Relaxed crystal structures

Nb5Bi (Cmmm), relaxed in r2SCAN:
{"group": "Cmmm", "cell": {"a": 4.649, "b": 13.854, "c": 3.543}, "sites": [["Nb", "2a", 0, 0, 0], ["Nb", "4i", 0, 0.3242, 0], ["Nb", "4j", 0, 0.1631, 0.5], ["Bi", "2c", 0.5, 0, 0.5]]}

Nb5Ga (Cmmm), relaxed in r2SCAN:
{"group": "Cmmm", "cell": {"a": 4.469, "b": 13.619, "c": 3.446}, "sites": [["Nb", "2a", 0, 0, 0], ["Nb", "4i", 0, 0.3315, 0], ["Nb", "4j", 0, 0.1601, 0.5], ["Ga", "2c", 0.5, 0, 0.5]]}

Nb5In (Cmmm), relaxed in r2SCAN:
{"group": "Cmmm", "cell": {"a": 4.664, "b": 13.725, "c": 3.465}, "sites": [["Nb", "2a", 0, 0, 0], ["Nb", "4i", 0, 0.3234, 0], ["Nb", "4j", 0, 0.1615, 0.5], ["In", "2c", 0.5, 0, 0.5]]}
